Relaxed structures: I4/mmm K2MgH4(001) on F-43m InP(110)

3 cells of K2MgH4(001) on 2 of InP(110), with [010] along [1-10]; the film is strained by +4.4% and −1.6% in the plane and −0.4% along its normal. The learned potential PET-MAD placed the film on the substrate, for up to three pairs of terminations. DFT then relaxed up to 6 Å on each side of the interface, with the rest of the substrate held and the rest of the film rigid, and the same atoms of each slab alone.

The interface (36 H, 22 In, 18 K, 9 Mg and 22 P atoms), relaxed in r2SCAN+rVV10:
107
Lattice="4.162 0 0 0 11.772 0 0 0 56" pbc="T T F"
P 2.079 4.235 7.299
P 2.079 10.121 7.299
In 4.16 5.468 7.96
In 4.16 11.354 7.96
In 2.084 2.93 9.52
In 2.084 8.816 9.52
P 0.002 1.466 9.62
P 0.002 7.352 9.62
P 2.082 4.383 11.654
In 0.002 5.865 11.714
P 2.082 10.269 11.654
In 0.002 11.752 11.714
P 0 1.472 13.76
In 2.081 2.943 13.76
P 0 7.358 13.76
In 2.081 8.829 13.76
In 0 0 15.841
P 2.081 4.415 15.841
In 0 5.886 15.841
P 2.081 10.3 15.841
P 0 1.472 17.922
In 2.081 2.943 17.922
P 0 7.358 17.922
In 2.081 8.829 17.922
In 0 0 20.003
P 2.081 4.415 20.003
In 0 5.886 20.003
P 2.081 10.3 20.003
P 0 1.472 22.084
In 2.081 2.943 22.084
P 0 7.358 22.084
In 2.081 8.829 22.084
In 4.161 5.864 24.123
In 4.161 0.001 24.171
P 2.08 4.389 24.188
P 2.08 10.298 24.168
P 4.16 7.398 26.175
P 4.158 1.427 26.292
In 2.077 2.881 26.265
In 2.079 8.887 26.303
In 4.156 5.521 27.8
In 4.159 11.591 28.304
P 2.075 4.277 28.467
P 2.078 10.153 28.454
H 4.159 0.783 29.846
K 2.078 1.896 30.94
K 2.077 9.031 31.331
K 2.078 5.373 31.475
H 4.158 7.26 31.549
H 4.159 3.558 31.569
H 4.16 1.374 33.299
H 4.159 9.407 33.26
H 2.078 11.251 33.302
Mg 4.16 3.421 33.419
Mg 4.159 7.313 33.448
H 2.079 3.404 33.482
H 2.078 7.364 33.496
H 4.16 5.386 33.62
Mg 4.159 11.29 33.56
K 2.078 1.492 35.314
K 2.078 9.288 35.342
H 4.159 3.308 35.427
K 2.078 5.365 35.357
H 4.159 7.473 35.431
H 4.159 11.259 35.455
H 2.077 1.465 38.124
H 2.077 5.389 38.124
H 2.077 9.313 38.124
K 4.157 3.427 38.175
K 4.157 7.351 38.175
K 4.157 11.275 38.175
Mg 2.076 1.465 40.115
H 4.157 1.465 40.116
H 2.077 3.427 40.116
Mg 2.076 5.389 40.115
H 4.157 5.389 40.116
H 2.077 7.351 40.116
Mg 2.076 9.313 40.115
H 4.157 9.313 40.116
H 2.077 11.275 40.116
H 2.077 1.466 42.106
K 4.158 3.427 42.055
H 2.077 5.389 42.106
K 4.158 7.351 42.055
H 2.077 9.313 42.106
K 4.158 11.275 42.055
H 4.154 3.426 44.79
H 4.154 7.35 44.79
H 4.154 11.274 44.79
K 2.071 1.463 44.863
K 2.071 5.387 44.863
K 2.071 9.311 44.863
H 4.159 1.464 46.754
H 2.073 3.427 46.766
Mg 4.155 3.425 46.775
H 4.159 5.388 46.754
Mg 4.155 7.349 46.775
H 2.073 7.351 46.766
H 4.159 9.312 46.754
H 2.073 11.275 46.766
Mg 4.155 11.273 46.775
K 2.073 1.46 48.697
H 4.149 3.422 48.747
K 2.073 5.384 48.697
H 4.149 7.346 48.747
K 2.073 9.308 48.697
H 4.149 11.27 48.747

The strained slab of I4/mmm K2MgH4(001) alone (36 H, 18 K and 9 Mg atoms), relaxed in r2SCAN+rVV10:
63
Lattice="4.162 0 0 0 11.772 0 0 0 30.72" pbc="T T F"
H 4.149 3.429 6.731
H 4.149 7.353 6.735
H 4.148 11.277 6.739
K 2.072 1.464 6.782
K 2.073 5.396 6.783
K 2.071 9.316 6.787
H 4.153 1.471 8.723
H 2.07 3.433 8.71
Mg 4.153 3.432 8.699
H 4.154 5.394 8.724
H 2.07 7.357 8.715
Mg 4.154 7.358 8.704
H 4.154 9.319 8.725
H 2.072 11.282 8.719
Mg 4.154 11.283 8.706
K 2.069 1.477 10.612
K 2.071 5.391 10.612
K 2.071 9.322 10.616
H 4.154 3.432 10.685
H 4.153 7.357 10.688
H 4.153 11.282 10.687
H 2.075 1.469 13.366
K 4.156 3.431 13.417
H 2.075 5.393 13.366
K 4.156 7.355 13.417
H 2.075 9.317 13.366
K 4.156 11.279 13.417
Mg 2.075 1.469 15.357
H 4.156 1.468 15.357
H 2.076 3.431 15.358
Mg 2.075 5.393 15.357
H 4.156 5.392 15.357
H 2.076 7.355 15.358
Mg 2.075 9.317 15.357
H 4.156 9.316 15.357
H 2.076 11.279 15.358
H 2.076 1.469 17.348
K 4.157 3.431 17.297
H 2.076 5.393 17.348
K 4.157 7.355 17.297
H 2.076 9.317 17.348
K 4.157 11.279 17.297
H 4.153 3.43 20.032
H 4.153 7.354 20.032
H 4.153 11.278 20.032
K 2.07 1.466 20.105
K 2.07 5.391 20.105
K 2.07 9.315 20.105
H 4.158 1.467 21.996
H 2.072 3.431 22.008
Mg 4.154 3.428 22.017
H 4.158 5.391 21.996
H 2.072 7.355 22.008
Mg 4.154 7.352 22.017
H 4.158 9.316 21.996
H 2.072 11.279 22.008
Mg 4.154 11.276 22.017
K 2.072 1.464 23.939
K 2.072 5.388 23.939
K 2.072 9.312 23.939
H 4.148 3.426 23.989
H 4.148 7.35 23.989
H 4.148 11.274 23.989
